Relaxed structures from a DFT study of C at the (11-24)[1-100] symmetric tilt grain boundary in hcp Ru

They can include metastable forms and reference structures, such as a clean host or a free molecule. Learned potentials proposed many of the starting structures, and made any amorphous part.

A periodic cell (1 C and 120 Ru atoms), relaxed in r2SCAN with the first 20 atoms held:
121
Lattice="4.6836 -6.8859 0 4.6836 6.8859 0 0 0 25.7668" pbc="T T T"
Ru 4.286 -2.728 0
Ru 2.739 0.715 0
Ru 7.423 0.715 0
Ru 4.286 4.158 0
Ru 5.076 -5.179 1.162
Ru 1.949 -1.736 1.162
Ru 6.634 -1.736 1.162
Ru 5.076 1.707 1.162
Ru 4.274 -0.718 1.78
Ru 2.751 2.725 1.78
Ru 7.434 2.725 1.78
Ru 4.275 6.168 1.78
Ru 4.274 -0.718 23.987
Ru 2.751 2.725 23.987
Ru 7.434 2.725 23.987
Ru 4.275 6.168 23.987
Ru 5.076 -5.179 24.605
Ru 1.949 -1.736 24.605
Ru 6.634 -1.736 24.605
Ru 5.076 1.707 24.605
Ru 5.043 -3.054 2.613
Ru 1.983 0.389 2.612
Ru 6.665 0.388 2.614
Ru 5.044 3.831 2.611
Ru 4.255 -5.436 3.549
Ru 2.77 -1.995 3.552
Ru 7.456 -1.994 3.551
Ru 4.256 1.446 3.552
Ru 5.074 -0.934 4.328
Ru 1.952 2.513 4.325
Ru 6.636 2.511 4.327
Ru 5.074 5.952 4.331
Ru 4.299 -3.32 5.179
Ru 2.725 0.125 5.175
Ru 7.41 0.123 5.18
Ru 4.301 3.567 5.181
Ru 5.081 -5.695 5.999
Ru 1.948 -2.251 5.999
Ru 6.63 -2.251 6
Ru 5.079 1.194 5.998
Ru 2.736 2.247 6.849
Ru 4.296 -1.195 6.858
Ru 7.42 2.243 6.859
Ru 4.289 5.688 6.857
Ru 5.068 -3.574 7.674
Ru 1.963 -0.131 7.68
Ru 6.641 -0.125 7.681
Ru 5.074 3.311 7.673
Ru 4.292 -5.958 8.53
Ru 2.738 -2.502 8.507
Ru 7.407 -2.514 8.529
Ru 4.295 0.925 8.531
Ru 5.109 -1.445 9.322
Ru 1.91 1.981 9.289
Ru 6.607 1.999 9.312
Ru 5.111 5.436 9.303
Ru 4.332 -3.838 10.243
Ru 2.702 -0.412 10.245
Ru 7.385 -0.385 10.247
Ru 4.321 3.071 10.192
Ru 5.101 -6.18 11.074
Ru 1.936 -2.744 11.058
Ru 6.62 -2.732 11.081
Ru 5.103 0.66 11.077
Ru 4.273 -1.757 11.723
Ru 2.707 1.748 11.692
Ru 7.452 1.729 11.72
Ru 4.294 5.176 11.701
Ru 5.103 -4.191 12.885
Ru 6.667 -0.754 12.884
Ru 1.915 -0.744 12.884
C 4.338 1.088 12.885
Ru 5.144 2.869 12.884
Ru 4.276 -1.757 14.044
Ru 7.455 1.729 14.046
Ru 2.71 1.75 14.074
Ru 4.295 5.177 14.067
Ru 5.101 -6.179 14.695
Ru 1.939 -2.743 14.709
Ru 6.624 -2.73 14.686
Ru 5.104 0.661 14.692
Ru 4.333 -3.837 15.524
Ru 2.704 -0.412 15.522
Ru 7.388 -0.384 15.522
Ru 4.322 3.073 15.576
Ru 5.109 -1.444 16.447
Ru 1.911 1.982 16.477
Ru 6.609 2.001 16.453
Ru 5.112 5.439 16.464
Ru 4.293 -5.957 17.238
Ru 7.408 -2.514 17.239
Ru 4.296 0.925 17.237
Ru 2.739 -2.502 17.26
Ru 5.068 -3.573 18.091
Ru 1.966 -0.13 18.087
Ru 6.643 -0.125 18.086
Ru 5.073 3.312 18.093
Ru 4.296 -1.195 18.91
Ru 2.737 2.247 18.918
Ru 7.419 2.243 18.908
Ru 4.29 5.687 18.91
Ru 5.082 -5.694 19.768
Ru 1.95 -2.251 19.769
Ru 6.632 -2.251 19.768
Ru 5.08 1.194 19.768
Ru 4.301 -3.32 20.589
Ru 2.724 0.125 20.592
Ru 7.409 0.123 20.587
Ru 4.303 3.566 20.588
Ru 5.075 -0.933 21.439
Ru 1.953 2.512 21.442
Ru 6.637 2.511 21.439
Ru 5.074 5.952 21.436
Ru 4.255 -5.437 22.218
Ru 2.771 -1.996 22.216
Ru 7.456 -1.994 22.216
Ru 4.257 1.446 22.215
Ru 5.044 -3.054 23.153
Ru 1.982 0.389 23.155
Ru 6.666 0.388 23.153
Ru 5.045 3.831 23.154

A periodic cell (1 C and 120 Ru atoms), relaxed in r2SCAN with the first 20 atoms held:
121
Lattice="4.6836 -6.8859 0 4.6836 6.8859 0 0 0 25.7668" pbc="T T T"
Ru 4.286 -2.728 0
Ru 2.739 0.715 0
Ru 7.423 0.715 0
Ru 4.286 4.158 0
Ru 5.076 -5.179 1.162
Ru 1.949 -1.736 1.162
Ru 6.634 -1.736 1.162
Ru 5.076 1.707 1.162
Ru 4.274 -0.718 1.78
Ru 2.751 2.725 1.78
Ru 7.434 2.725 1.78
Ru 4.275 6.168 1.78
Ru 4.274 -0.718 23.987
Ru 2.751 2.725 23.987
Ru 7.434 2.725 23.987
Ru 4.275 6.168 23.987
Ru 5.076 -5.179 24.605
Ru 1.949 -1.736 24.605
Ru 6.634 -1.736 24.605
Ru 5.076 1.707 24.605
Ru 5.043 -3.055 2.609
Ru 1.982 0.388 2.611
Ru 6.666 0.387 2.611
Ru 5.043 3.831 2.611
Ru 4.254 -5.439 3.548
Ru 2.77 -1.995 3.549
Ru 7.453 -1.993 3.549
Ru 4.254 1.448 3.549
Ru 5.073 -0.931 4.324
Ru 1.952 2.512 4.324
Ru 6.634 2.511 4.322
Ru 5.072 5.955 4.323
Ru 4.3 -3.316 5.173
Ru 2.724 0.124 5.172
Ru 7.407 0.123 5.173
Ru 4.298 3.568 5.173
Ru 5.08 -5.693 5.989
Ru 1.945 -2.251 5.994
Ru 6.629 -2.251 5.998
Ru 5.078 1.194 5.994
Ru 2.738 2.245 6.85
Ru 7.413 2.248 6.844
Ru 4.288 -1.202 6.854
Ru 4.292 5.686 6.855
Ru 5.065 -3.576 7.672
Ru 1.955 -0.129 7.668
Ru 6.641 -0.131 7.675
Ru 5.068 3.309 7.669
Ru 4.28 -5.949 8.472
Ru 2.725 -2.516 8.522
Ru 7.419 -2.512 8.524
Ru 4.296 0.925 8.52
Ru 5.109 -1.45 9.303
Ru 1.927 1.995 9.29
Ru 6.602 1.986 9.298
Ru 5.105 5.451 9.32
Ru 4.307 -3.833 10.223
Ru 2.725 -0.401 10.205
Ru 4.337 3.051 10.234
Ru 7.398 -0.394 10.254
Ru 5.083 -6.191 10.998
Ru 1.933 -2.743 11.061
Ru 6.621 -2.726 11.061
Ru 5.094 0.706 11.07
Ru 4.297 -1.712 11.702
Ru 2.771 1.726 11.695
Ru 7.398 1.74 11.72
Ru 4.267 5.134 11.719
Ru 5.07 -4.112 12.884
Ru 2.005 -0.842 12.884
Ru 6.613 -0.735 12.884
C 1.054 0.857 12.884
Ru 5.068 2.698 12.884
Ru 7.402 1.739 14.047
Ru 4.27 5.135 14.047
Ru 4.299 -1.712 14.065
Ru 2.775 1.723 14.071
Ru 1.937 -2.743 14.707
Ru 6.625 -2.727 14.706
Ru 5.096 0.707 14.699
Ru 5.083 -6.19 14.77
Ru 4.308 -3.832 15.545
Ru 7.401 -0.394 15.514
Ru 4.337 3.051 15.533
Ru 2.727 -0.401 15.563
Ru 5.106 5.45 16.448
Ru 5.11 -1.45 16.465
Ru 1.929 1.995 16.476
Ru 6.604 1.986 16.468
Ru 2.726 -2.517 17.246
Ru 7.421 -2.513 17.243
Ru 4.297 0.925 17.247
Ru 4.281 -5.949 17.297
Ru 5.066 -3.576 18.094
Ru 1.958 -0.13 18.099
Ru 6.644 -0.131 18.092
Ru 5.068 3.309 18.097
Ru 4.29 -1.204 18.913
Ru 2.739 2.244 18.917
Ru 7.413 2.247 18.922
Ru 4.293 5.684 18.912
Ru 5.082 -5.694 19.779
Ru 1.947 -2.251 19.773
Ru 6.631 -2.252 19.769
Ru 5.079 1.195 19.773
Ru 4.303 -3.318 20.596
Ru 2.724 0.123 20.595
Ru 7.407 0.122 20.594
Ru 4.301 3.566 20.596
Ru 5.075 -0.932 21.443
Ru 1.953 2.512 21.443
Ru 6.635 2.51 21.445
Ru 5.074 5.954 21.444
Ru 4.255 -5.441 22.219
Ru 2.771 -1.996 22.218
Ru 7.454 -1.994 22.219
Ru 4.255 1.446 22.218
Ru 5.044 -3.055 23.157
Ru 1.981 0.388 23.157
Ru 6.665 0.387 23.155
Ru 5.044 3.83 23.155

A periodic cell (1 C and 120 Ru atoms), relaxed in r2SCAN with the first 20 atoms held:
121
Lattice="4.6836 -6.8859 0 4.6836 6.8859 0 0 0 25.7668" pbc="T T T"
Ru 4.286 -2.728 0
Ru 2.739 0.715 0
Ru 7.423 0.715 0
Ru 4.286 4.158 0
Ru 5.076 -5.179 1.162
Ru 1.949 -1.736 1.162
Ru 6.634 -1.736 1.162
Ru 5.076 1.707 1.162
Ru 4.274 -0.718 1.78
Ru 2.751 2.725 1.78
Ru 7.434 2.725 1.78
Ru 4.275 6.168 1.78
Ru 4.274 -0.718 23.987
Ru 2.751 2.725 23.987
Ru 7.434 2.725 23.987
Ru 4.275 6.168 23.987
Ru 5.076 -5.179 24.605
Ru 1.949 -1.736 24.605
Ru 6.634 -1.736 24.605
Ru 5.076 1.707 24.605
Ru 5.043 -3.054 2.612
Ru 1.982 0.389 2.613
Ru 6.665 0.388 2.613
Ru 5.043 3.831 2.613
Ru 4.255 -5.439 3.552
Ru 2.771 -1.996 3.552
Ru 7.455 -1.996 3.553
Ru 4.256 1.448 3.552
Ru 5.073 -0.933 4.327
Ru 1.953 2.511 4.328
Ru 6.637 2.509 4.33
Ru 5.074 5.954 4.327
Ru 4.299 -3.319 5.18
Ru 2.727 0.123 5.177
Ru 7.409 0.124 5.179
Ru 4.301 3.567 5.18
Ru 5.079 -5.693 5.999
Ru 1.947 -2.251 5.998
Ru 6.629 -2.252 5.998
Ru 5.079 1.193 6
Ru 4.289 -1.199 6.857
Ru 2.735 2.244 6.856
Ru 7.421 2.239 6.861
Ru 4.296 5.689 6.856
Ru 5.067 -3.572 7.678
Ru 1.957 -0.13 7.678
Ru 6.642 -0.134 7.685
Ru 5.069 3.31 7.679
Ru 4.298 -5.96 8.532
Ru 2.732 -2.518 8.53
Ru 7.421 -2.513 8.508
Ru 4.292 0.935 8.529
Ru 5.088 -1.439 9.3
Ru 1.919 1.99 9.306
Ru 6.603 1.99 9.307
Ru 5.11 5.432 9.308
Ru 4.309 -3.836 10.233
Ru 2.701 -0.403 10.239
Ru 7.395 -0.396 10.245
Ru 4.346 3.049 10.238
Ru 5.083 -6.192 11.071
Ru 1.936 -2.733 11.091
Ru 6.628 -2.738 11.057
Ru 5.088 0.699 11.083
Ru 4.272 -1.702 11.719
Ru 2.763 1.71 11.699
Ru 7.406 1.728 11.709
Ru 4.307 5.187 11.723
Ru 5.047 -4.205 12.883
C 6.904 -3.394 12.884
Ru 1.964 -0.703 12.884
Ru 6.62 -0.691 12.884
Ru 5.11 2.705 12.884
Ru 4.273 -1.702 14.049
Ru 4.308 5.188 14.044
Ru 2.764 1.711 14.068
Ru 7.409 1.727 14.057
Ru 5.083 -6.191 14.697
Ru 1.938 -2.732 14.675
Ru 6.631 -2.736 14.71
Ru 5.088 0.701 14.685
Ru 4.309 -3.835 15.535
Ru 2.703 -0.402 15.529
Ru 7.397 -0.395 15.522
Ru 4.346 3.051 15.53
Ru 5.09 -1.438 16.467
Ru 1.921 1.992 16.46
Ru 6.605 1.992 16.459
Ru 5.111 5.434 16.459
Ru 4.3 -5.959 17.235
Ru 2.733 -2.517 17.238
Ru 4.293 0.936 17.239
Ru 7.422 -2.512 17.261
Ru 5.066 -3.571 18.087
Ru 1.959 -0.129 18.088
Ru 6.644 -0.133 18.081
Ru 5.068 3.312 18.086
Ru 4.289 -1.199 18.911
Ru 2.735 2.245 18.911
Ru 7.421 2.24 18.905
Ru 4.297 5.689 18.911
Ru 5.079 -5.691 19.768
Ru 1.949 -2.25 19.769
Ru 6.631 -2.251 19.769
Ru 5.081 1.194 19.767
Ru 4.302 -3.319 20.588
Ru 2.726 0.124 20.59
Ru 7.409 0.124 20.588
Ru 4.303 3.567 20.589
Ru 5.074 -0.932 21.439
Ru 1.954 2.512 21.439
Ru 6.638 2.51 21.436
Ru 5.075 5.954 21.44
Ru 4.256 -5.439 22.214
Ru 2.771 -1.997 22.216
Ru 7.456 -1.996 22.215
Ru 4.256 1.447 22.215
Ru 5.045 -3.055 23.154
Ru 1.982 0.388 23.154
Ru 6.665 0.388 23.154
Ru 5.045 3.831 23.153

A periodic cell (1 C and 120 Ru atoms), relaxed in r2SCAN with the first 20 atoms held:
121
Lattice="4.6836 -6.8859 0 4.6836 6.8859 0 0 0 25.7668" pbc="T T T"
Ru 4.286 -2.728 0
Ru 2.739 0.715 0
Ru 7.423 0.715 0
Ru 4.286 4.158 0
Ru 5.076 -5.179 1.162
Ru 1.949 -1.736 1.162
Ru 6.634 -1.736 1.162
Ru 5.076 1.707 1.162
Ru 4.274 -0.718 1.78
Ru 2.751 2.725 1.78
Ru 7.434 2.725 1.78
Ru 4.275 6.168 1.78
Ru 4.274 -0.718 23.987
Ru 2.751 2.725 23.987
Ru 7.434 2.725 23.987
Ru 4.275 6.168 23.987
Ru 5.076 -5.179 24.605
Ru 1.949 -1.736 24.605
Ru 6.634 -1.736 24.605
Ru 5.076 1.707 24.605
Ru 5.042 -3.055 2.611
Ru 1.981 0.389 2.612
Ru 6.666 0.388 2.611
Ru 5.042 3.833 2.609
Ru 4.253 -5.437 3.547
Ru 2.769 -1.995 3.549
Ru 7.454 -1.995 3.547
Ru 4.253 1.449 3.551
Ru 5.073 -0.933 4.324
Ru 1.951 2.511 4.326
Ru 6.632 2.512 4.325
Ru 5.072 5.954 4.323
Ru 4.297 -3.317 5.175
Ru 2.724 0.121 5.175
Ru 7.406 0.126 5.172
Ru 4.297 3.564 5.176
Ru 5.08 -5.694 5.988
Ru 1.941 -2.25 5.998
Ru 6.629 -2.249 5.99
Ru 5.075 1.193 5.998
Ru 4.287 -1.192 6.845
Ru 7.418 2.242 6.849
Ru 4.283 5.684 6.845
Ru 2.728 2.24 6.857
Ru 5.065 -3.566 7.682
Ru 1.955 -0.137 7.672
Ru 6.637 -0.13 7.665
Ru 5.056 3.308 7.682
Ru 4.304 -5.945 8.508
Ru 2.743 -2.519 8.518
Ru 7.414 -2.526 8.503
Ru 4.281 0.93 8.524
Ru 5.058 -1.473 9.29
Ru 1.914 1.994 9.326
Ru 6.609 2.007 9.297
Ru 5.087 5.451 9.29
Ru 4.304 -3.871 10.225
Ru 2.67 -0.397 10.234
Ru 7.479 -0.36 10.205
Ru 4.286 3.085 10.233
Ru 1.889 -2.74 11.044
Ru 5.081 -6.187 11.094
Ru 6.667 -2.838 11.058
Ru 5.048 0.778 11.114
C 5.874 -1.026 11.253
Ru 2.76 1.682 11.738
Ru 7.416 1.78 11.729
Ru 4.335 5.177 11.733
Ru 4.157 -1.81 11.792
Ru 5.061 -4.196 12.895
Ru 1.923 -0.734 12.867
Ru 5.084 2.736 12.894
Ru 6.695 -0.672 13.02
Ru 4.284 -1.716 14.098
Ru 2.732 1.731 14.061
Ru 7.427 1.713 14.062
Ru 4.274 5.176 14.069
Ru 5.088 -6.177 14.701
Ru 1.938 -2.733 14.697
Ru 6.622 -2.731 14.711
Ru 5.091 0.713 14.706
Ru 4.324 -3.841 15.528
Ru 2.7 -0.39 15.525
Ru 4.325 3.049 15.518
Ru 7.405 -0.39 15.602
Ru 5.122 -1.448 16.48
Ru 1.919 1.994 16.465
Ru 6.605 1.994 16.46
Ru 5.116 5.434 16.462
Ru 4.304 -5.957 17.249
Ru 2.736 -2.519 17.241
Ru 7.419 -2.52 17.25
Ru 4.293 0.924 17.24
Ru 5.069 -3.571 18.096
Ru 1.963 -0.131 18.095
Ru 6.645 -0.129 18.108
Ru 5.07 3.311 18.09
Ru 4.291 -1.2 18.916
Ru 2.74 2.241 18.913
Ru 7.422 2.244 18.913
Ru 4.294 5.683 18.912
Ru 5.083 -5.693 19.775
Ru 1.949 -2.249 19.772
Ru 6.634 -2.25 19.778
Ru 5.08 1.195 19.773
Ru 4.304 -3.32 20.593
Ru 2.726 0.123 20.591
Ru 7.412 0.124 20.596
Ru 4.303 3.566 20.593
Ru 5.075 -0.933 21.443
Ru 1.955 2.511 21.443
Ru 6.638 2.511 21.443
Ru 5.075 5.953 21.443
Ru 4.257 -5.44 22.218
Ru 2.772 -1.997 22.216
Ru 7.456 -1.997 22.218
Ru 4.256 1.444 22.216
Ru 5.045 -3.055 23.156
Ru 1.982 0.388 23.157
Ru 6.666 0.388 23.157
Ru 5.045 3.83 23.155

A periodic cell (1 C and 119 Ru atoms), relaxed in r2SCAN with the first 20 atoms held:
120
Lattice="4.6836 -6.8859 0 4.6836 6.8859 0 0 0 25.7668" pbc="T T T"
Ru 4.286 -2.728 0
Ru 2.739 0.715 0
Ru 7.423 0.715 0
Ru 4.286 4.158 0
Ru 5.076 -5.179 1.162
Ru 1.949 -1.736 1.162
Ru 6.634 -1.736 1.162
Ru 5.076 1.707 1.162
Ru 4.274 -0.718 1.78
Ru 2.751 2.725 1.78
Ru 7.434 2.725 1.78
Ru 4.275 6.168 1.78
Ru 4.274 -0.718 23.987
Ru 2.751 2.725 23.987
Ru 7.434 2.725 23.987
Ru 4.275 6.168 23.987
Ru 5.076 -5.179 24.605
Ru 1.949 -1.736 24.605
Ru 6.634 -1.736 24.605
Ru 5.076 1.707 24.605
Ru 5.047 -3.054 2.627
Ru 1.984 0.39 2.628
Ru 6.669 0.389 2.627
Ru 5.045 3.834 2.627
Ru 4.261 -5.434 3.57
Ru 2.775 -1.993 3.573
Ru 7.46 -1.993 3.573
Ru 4.262 1.449 3.571
Ru 5.08 -0.934 4.354
Ru 1.959 2.512 4.355
Ru 6.645 2.513 4.353
Ru 5.08 5.953 4.354
Ru 4.309 -3.317 5.21
Ru 2.736 0.129 5.211
Ru 7.418 0.122 5.213
Ru 4.307 3.563 5.216
Ru 5.088 -5.687 6.036
Ru 1.958 -2.244 6.031
Ru 6.639 -2.249 6.037
Ru 5.091 1.197 6.03
Ru 4.309 -1.194 6.9
Ru 7.438 2.247 6.899
Ru 2.745 2.254 6.912
Ru 4.3 5.696 6.895
Ru 5.09 -3.572 7.732
Ru 1.968 -0.119 7.725
Ru 6.664 -0.126 7.727
Ru 5.077 3.324 7.715
Ru 4.316 -5.953 8.614
Ru 2.751 -2.503 8.571
Ru 7.424 -2.514 8.591
Ru 4.322 0.921 8.572
Ru 6.609 2 9.338
Ru 5.119 5.455 9.337
Ru 5.142 -1.457 9.354
Ru 1.962 1.969 9.471
Ru 4.35 -3.83 10.285
Ru 2.722 -0.383 10.278
Ru 7.384 -0.389 10.307
Ru 4.308 3.049 10.283
Ru 1.941 -2.724 11.095
Ru 6.667 -2.786 11.222
Ru 5.054 0.707 11.191
C 3.1 1.615 11.179
Ru 5.142 -6.131 11.317
Ru 4.294 -1.704 11.735
Ru 7.414 1.757 11.726
Ru 4.322 5.191 11.723
Ru 4.978 -4.07 12.916
Ru 1.982 -0.773 12.904
Ru 6.621 -0.681 12.88
Ru 5.13 2.808 12.906
Ru 2.658 1.783 13.091
Ru 4.279 5.192 14.044
Ru 4.259 -1.681 14.062
Ru 7.391 1.775 14.053
Ru 5.112 -6.137 14.528
Ru 6.635 -2.754 14.602
Ru 5.052 0.729 14.618
Ru 1.913 -2.716 14.67
Ru 4.22 3.021 15.428
Ru 4.318 -3.819 15.506
Ru 2.678 -0.354 15.486
Ru 7.342 -0.371 15.46
Ru 1.921 2.014 16.33
Ru 5.107 -1.43 16.426
Ru 6.577 2.009 16.432
Ru 5.079 5.43 16.424
Ru 4.279 -5.96 17.162
Ru 2.716 -2.487 17.192
Ru 7.397 -2.518 17.165
Ru 4.274 0.935 17.174
Ru 5.066 -3.58 18.033
Ru 1.938 -0.118 18.037
Ru 5.04 3.326 18.036
Ru 6.639 -0.118 18.052
Ru 4.282 -1.195 18.869
Ru 2.718 2.256 18.852
Ru 7.411 2.252 18.872
Ru 4.269 5.694 18.874
Ru 5.066 -5.684 19.732
Ru 1.938 -2.239 19.735
Ru 6.622 -2.238 19.737
Ru 5.068 1.204 19.735
Ru 4.289 3.563 20.547
Ru 4.294 -3.315 20.556
Ru 2.716 0.131 20.553
Ru 7.4 0.127 20.559
Ru 5.066 -0.93 21.416
Ru 1.947 2.512 21.41
Ru 6.629 2.516 21.416
Ru 5.066 5.958 21.416
Ru 4.252 -5.434 22.198
Ru 2.765 -1.994 22.195
Ru 7.449 -1.992 22.195
Ru 4.252 1.449 22.194
Ru 5.042 -3.053 23.139
Ru 1.979 0.391 23.141
Ru 6.662 0.392 23.144
Ru 5.041 3.836 23.14

A periodic cell (1 C and 120 Ru atoms), relaxed in r2SCAN with the first 20 atoms held:
121
Lattice="4.6836 -6.8859 0 4.6836 6.8859 0 0 0 25.7668" pbc="T T T"
Ru 4.286 -2.728 0
Ru 2.739 0.715 0
Ru 7.423 0.715 0
Ru 4.286 4.158 0
Ru 5.076 -5.179 1.162
Ru 1.949 -1.736 1.162
Ru 6.634 -1.736 1.162
Ru 5.076 1.707 1.162
Ru 4.274 -0.718 1.78
Ru 2.751 2.725 1.78
Ru 7.434 2.725 1.78
Ru 4.275 6.168 1.78
Ru 4.274 -0.718 23.987
Ru 2.751 2.725 23.987
Ru 7.434 2.725 23.987
Ru 4.275 6.168 23.987
Ru 5.076 -5.179 24.605
Ru 1.949 -1.736 24.605
Ru 6.634 -1.736 24.605
Ru 5.076 1.707 24.605
Ru 5.042 -3.055 2.61
Ru 1.98 0.387 2.611
Ru 6.664 0.387 2.611
Ru 5.042 3.831 2.611
Ru 4.252 -5.443 3.552
Ru 2.768 -2 3.551
Ru 7.451 -2 3.552
Ru 4.252 1.443 3.551
Ru 5.069 -0.936 4.326
Ru 1.948 2.506 4.327
Ru 6.633 2.507 4.326
Ru 5.069 5.95 4.326
Ru 4.295 -3.324 5.178
Ru 2.721 0.12 5.177
Ru 7.404 0.119 5.177
Ru 4.296 3.563 5.177
Ru 5.073 -5.696 5.995
Ru 1.941 -2.253 5.994
Ru 6.624 -2.254 5.995
Ru 5.073 1.187 5.995
Ru 4.282 -1.207 6.859
Ru 2.731 2.238 6.855
Ru 7.414 2.237 6.856
Ru 4.282 5.679 6.859
Ru 5.057 -3.581 7.675
Ru 1.95 -0.136 7.674
Ru 6.634 -0.136 7.673
Ru 5.06 3.307 7.671
Ru 4.284 -5.967 8.522
Ru 2.724 -2.522 8.53
Ru 7.405 -2.522 8.525
Ru 4.287 0.918 8.525
Ru 5.103 -1.462 9.303
Ru 1.903 1.984 9.299
Ru 6.59 1.986 9.298
Ru 5.102 5.424 9.304
Ru 4.313 -3.85 10.245
Ru 2.69 -0.399 10.235
Ru 7.378 -0.402 10.246
Ru 4.315 3.033 10.225
Ru 5.081 -6.187 11.077
Ru 1.928 -2.738 11.085
Ru 6.608 -2.742 11.071
Ru 5.086 0.693 11.066
Ru 4.274 -1.729 11.69
Ru 2.725 1.735 11.69
Ru 7.405 1.715 11.69
Ru 4.273 5.148 11.691
Ru 1.937 -0.664 12.825
Ru 5.051 2.67 12.809
Ru 5.097 -4.171 12.866
Ru 6.656 -0.756 12.9
Ru 4.37 -1.677 14.023
Ru 7.498 1.605 13.997
Ru 2.728 1.713 14.026
Ru 4.314 5.193 14.003
Ru 2.11 -2.821 14.201
Ru 5.098 0.705 14.646
Ru 5.122 -6.199 14.669
Ru 6.642 -2.752 14.676
Ru 4.35 -3.841 15.465
Ru 2.727 -0.417 15.476
Ru 7.413 -0.426 15.527
Ru 4.247 3.043 15.509
C 6.057 3.86 15.933
Ru 6.633 1.934 16.429
Ru 5.115 -1.456 16.457
Ru 1.931 1.99 16.451
Ru 5.063 5.485 16.498
Ru 4.286 -5.895 17.25
Ru 4.293 0.907 17.226
Ru 2.774 -2.515 17.267
Ru 7.4 -2.515 17.254
Ru 5.072 -3.56 18.073
Ru 1.974 -0.113 18.081
Ru 6.648 -0.123 18.086
Ru 5.063 3.314 18.108
Ru 4.314 -1.166 18.935
Ru 2.748 2.247 18.907
Ru 7.42 2.246 18.923
Ru 4.283 5.697 18.926
Ru 5.084 -5.686 19.763
Ru 1.955 -2.242 19.771
Ru 6.633 -2.248 19.774
Ru 5.083 1.203 19.766
Ru 4.308 -3.317 20.588
Ru 2.728 0.124 20.586
Ru 7.41 0.127 20.594
Ru 4.306 3.566 20.587
Ru 5.081 -0.933 21.447
Ru 1.958 2.507 21.429
Ru 6.64 2.514 21.444
Ru 5.077 5.952 21.436
Ru 4.26 -5.436 22.216
Ru 2.774 -1.994 22.217
Ru 7.456 -1.995 22.22
Ru 4.257 1.45 22.215
Ru 5.046 -3.052 23.154
Ru 1.983 0.39 23.154
Ru 6.668 0.391 23.155
Ru 5.044 3.831 23.153

A periodic cell (1 C and 120 Ru atoms), relaxed in r2SCAN with the first 20 atoms held:
121
Lattice="4.6836 -6.8859 0 4.6836 6.8859 0 0 0 25.7668" pbc="T T T"
Ru 4.286 -2.728 0
Ru 2.739 0.715 0
Ru 7.423 0.715 0
Ru 4.286 4.158 0
Ru 5.076 -5.179 1.162
Ru 1.949 -1.736 1.162
Ru 6.634 -1.736 1.162
Ru 5.076 1.707 1.162
Ru 4.274 -0.718 1.78
Ru 2.751 2.725 1.78
Ru 7.434 2.725 1.78
Ru 4.275 6.168 1.78
Ru 4.274 -0.718 23.987
Ru 2.751 2.725 23.987
Ru 7.434 2.725 23.987
Ru 4.275 6.168 23.987
Ru 5.076 -5.179 24.605
Ru 1.949 -1.736 24.605
Ru 6.634 -1.736 24.605
Ru 5.076 1.707 24.605
Ru 5.043 -3.055 2.611
Ru 1.981 0.389 2.611
Ru 6.666 0.389 2.609
Ru 5.042 3.831 2.614
Ru 4.251 -5.446 3.546
Ru 2.769 -1.994 3.548
Ru 7.457 -1.995 3.557
Ru 4.257 1.449 3.557
Ru 5.081 -0.924 4.307
Ru 1.95 2.51 4.33
Ru 6.64 2.507 4.332
Ru 5.072 5.951 4.324
Ru 4.301 -3.311 5.192
Ru 2.721 0.125 5.17
Ru 7.412 0.116 5.179
Ru 4.304 3.562 5.194
Ru 5.061 -5.672 5.986
Ru 1.936 -2.259 5.978
Ru 6.62 -2.251 6.005
Ru 5.086 1.196 6.005
Ru 4.324 -1.233 6.8
Ru 2.729 2.26 6.864
Ru 7.423 2.252 6.881
Ru 4.293 5.694 6.875
Ru 5.08 -3.603 7.687
Ru 1.874 -0.102 7.667
Ru 6.685 -0.122 7.683
Ru 5.087 3.337 7.686
Ru 7.433 -2.515 8.549
Ru 4.301 -5.964 8.564
Ru 2.675 -2.615 8.552
C 3.506 -0.806 8.613
Ru 4.323 1.011 8.594
Ru 1.903 2.012 9.348
Ru 5.229 -1.482 9.367
Ru 6.577 1.948 9.361
Ru 5.076 5.42 9.355
Ru 4.333 -3.848 10.292
Ru 7.39 -0.399 10.284
Ru 4.33 3.039 10.298
Ru 2.641 -0.361 10.378
Ru 5.095 -6.165 11.133
Ru 1.918 -2.738 11.166
Ru 6.621 -2.729 11.155
Ru 5.106 0.717 11.19
Ru 7.423 1.736 11.749
Ru 4.287 -1.725 11.753
Ru 2.726 1.743 11.755
Ru 4.283 5.175 11.755
Ru 5.083 -4.16 12.909
Ru 6.632 -0.722 12.917
Ru 5.075 2.729 12.916
Ru 1.938 -0.726 12.951
Ru 4.29 -1.711 14.069
Ru 2.738 1.726 14.079
Ru 7.422 1.727 14.071
Ru 4.295 5.18 14.074
Ru 5.093 -6.173 14.688
Ru 1.936 -2.737 14.687
Ru 6.619 -2.733 14.688
Ru 5.093 0.713 14.679
Ru 4.325 -3.835 15.521
Ru 2.706 -0.397 15.53
Ru 7.386 -0.395 15.525
Ru 4.325 3.05 15.524
Ru 5.114 -1.451 16.463
Ru 1.915 1.991 16.465
Ru 6.598 1.99 16.463
Ru 5.115 5.435 16.466
Ru 4.295 -5.958 17.237
Ru 2.732 -2.518 17.238
Ru 7.415 -2.517 17.238
Ru 4.297 0.928 17.238
Ru 5.067 -3.572 18.088
Ru 1.961 -0.13 18.091
Ru 6.645 -0.13 18.089
Ru 5.067 3.314 18.088
Ru 4.29 -1.2 18.907
Ru 2.737 2.243 18.908
Ru 7.421 2.242 18.907
Ru 4.29 5.685 18.908
Ru 5.079 -5.691 19.771
Ru 1.949 -2.249 19.771
Ru 6.632 -2.248 19.77
Ru 5.08 1.194 19.771
Ru 4.302 -3.321 20.588
Ru 2.725 0.123 20.588
Ru 7.409 0.123 20.589
Ru 4.303 3.565 20.589
Ru 5.074 -0.933 21.44
Ru 1.954 2.51 21.439
Ru 6.638 2.51 21.439
Ru 5.074 5.952 21.439
Ru 4.256 -5.441 22.215
Ru 2.771 -1.998 22.215
Ru 7.455 -1.998 22.214
Ru 4.256 1.445 22.214
Ru 5.045 -3.055 23.155
Ru 1.981 0.389 23.156
Ru 6.665 0.389 23.155
Ru 5.044 3.831 23.155
